Relaxed structures from a DFT study of N on O's site in HfZrO4 (Pc); polar orthorhombic phase, Hf and Zr in alternate (001) planes, on the O site with 2 Hf and 1 Zr at a mean 2.11 Å

They can include metastable forms, forms that only their symmetry keeps from distorting, and reference structures, such as a clean host or a free molecule. Many lattices were held, and may come from another functional. Learned potentials proposed many of the starting structures, and made any amorphous part.

A supercell with the defect (24 Hf, 1 N, 95 O and 24 Zr atoms, charge +2, net moment 1 μB), relaxed in HSE06:
144
Lattice="-5.2731 -10.1022 5.0861 -5.25 5.0511 -10.1482 5.2808 -5.0511 -10.1641" pbc="T T T"
Zr -0.103 -1.122 -17.866
O -1.341 -4.94 -16.536
O -1.347 0.158 -16.478
N -2.372 -2.681 -16.13
O -1.026 -2.395 -15.982
Hf -2.421 -6.215 -15.227
Hf 0.265 -4.014 -15.204
Hf -2.467 -0.889 -15.039
O -3.837 -5.226 -13.969
O -1.197 -4.863 -13.97
O -3.836 -0.058 -13.859
O -1.145 0.247 -13.925
O -4.455 -2.789 -13.59
O 0.713 -2.871 -13.467
O -4.541 -7.936 -13.42
O -1.919 -7.228 -13.437
O -1.911 -2.115 -13.393
Zr -2.758 -8.913 -12.677
Zr -0.148 -6.26 -12.667
Zr 2.488 -3.859 -12.692
Zr -2.769 -3.848 -12.691
Zr -0.129 -1.197 -12.651
Zr -5.404 -6.275 -12.648
Zr -2.77 1.287 -12.582
O -4.049 -10.311 -11.408
O -1.412 -9.923 -11.393
O -4.032 -5.219 -11.419
O 1.231 -5.233 -11.415
O -1.403 -4.869 -11.413
O 3.866 -4.838 -11.419
O -4.052 -0.155 -11.368
O -1.41 0.182 -11.39
O -3.338 -7.899 -10.886
O -5.975 -7.253 -10.856
O -0.708 -7.256 -10.877
O 1.909 -2.851 -10.902
O -3.37 -2.827 -10.926
O -5.99 -2.229 -10.912
O -0.711 -2.203 -10.863
O -3.359 2.233 -10.833
Hf 2.822 -6.226 -10.175
Hf -2.447 -11.285 -10.135
Hf -5.034 -8.908 -10.141
Hf 0.192 -8.934 -10.144
Hf -2.431 -6.221 -10.142
Hf -5.074 -3.89 -10.149
Hf 0.187 -3.881 -10.141
Hf -2.454 -1.172 -10.142
Hf -5.087 1.199 -10.138
O -3.814 -10.276 -8.881
O -1.177 -9.923 -8.869
O -3.807 -5.233 -8.896
O 1.458 -5.235 -8.873
O -6.448 -4.87 -8.887
O -1.18 -4.879 -8.89
O 4.083 -4.854 -8.915
O -3.821 -0.165 -8.867
O -6.443 0.143 -8.921
O -1.193 0.189 -8.887
O -4.524 -7.9 -8.353
O -1.88 -7.242 -8.357
O 3.417 -7.248 -8.444
O -4.533 -2.889 -8.364
O -7.168 -2.19 -8.372
O -1.92 -2.185 -8.356
O -1.912 -12.276 -8.339
O 0.794 -7.927 -8.337
O -7.186 -7.195 -8.324
O 0.724 -2.876 -8.348
O -4.562 2.19 -8.333
Zr 2.584 -8.997 -7.778
Zr -0.136 -11.277 -7.597
Zr -2.777 -8.911 -7.603
Zr -0.124 -6.251 -7.619
Zr -5.398 -6.22 -7.608
Zr -8.043 -3.858 -7.611
Zr -2.761 -3.881 -7.604
Zr 2.483 -3.866 -7.6
Zr -5.388 -1.228 -7.609
Zr -0.153 -1.177 -7.626
Zr -2.78 1.192 -7.61
O -4.051 -10.273 -6.316
O 1.251 -10.057 -6.337
O -1.441 -9.942 -6.31
O 1.239 -5.26 -6.27
O -9.293 -5.199 -6.318
O -4.025 -5.242 -6.334
O -1.385 -4.894 -6.33
O -6.658 -4.848 -6.324
O -3.994 -0.23 -6.325
O -1.409 0.188 -6.333
O -0.708 -12.258 -5.778
O -3.324 -7.904 -5.79
O -5.996 -7.254 -5.81
O -0.604 -7.291 -5.825
O -3.338 -2.875 -5.796
O 1.932 -2.886 -5.776
O -8.644 -2.779 -5.83
O -5.972 -2.211 -5.782
O -0.718 -2.197 -5.814
O -3.473 2.228 -5.802
Hf 0.186 -13.943 -5.093
Hf -2.486 -11.302 -5.06
Hf -5.084 -8.916 -5.06
Hf -7.688 -6.193 -5.059
Hf -2.427 -6.232 -5.064
Hf -5.063 -3.883 -5.066
Hf -2.427 -1.202 -5.079
Hf 0.044 -9.01 -4.999
Hf 0.165 -3.841 -5.048
O -3.84 -10.285 -3.801
O -1.227 -9.959 -3.777
O -9.101 -5.224 -3.806
O -3.806 -5.244 -3.814
O -6.458 -4.871 -3.796
O -1.18 -4.891 -3.806
O -3.842 -0.202 -3.81
O -1.217 0.184 -3.814
O -1.932 -12.303 -3.265
O -4.559 -7.916 -3.27
O -1.879 -7.279 -3.305
O -7.2 -7.224 -3.269
O -4.564 -2.881 -3.259
O 0.704 -2.808 -3.272
O -1.925 -2.186 -3.283
Zr -2.812 -8.923 -2.512
Zr -5.428 -6.242 -2.515
Zr -0.148 -6.235 -2.513
Zr -2.787 -3.866 -2.531
Zr -0.159 -1.152 -2.529
O -1.425 -9.932 -1.251
O -4.063 -5.231 -1.257
O -1.426 -4.885 -1.266
O -4.056 -10.299 -1.246
O -3.391 -7.909 -0.738
O -6.04 -7.272 -0.724
O -3.355 -2.866 -0.71
O -0.726 -2.183 -0.748
Hf -2.467 -11.273 0.017
Hf -5.108 -8.933 0.015
Hf -2.461 -6.263 -0.028
O -3.851 -5.298 1.242
O -3.837 -10.257 1.266
O -4.582 -7.917 1.813
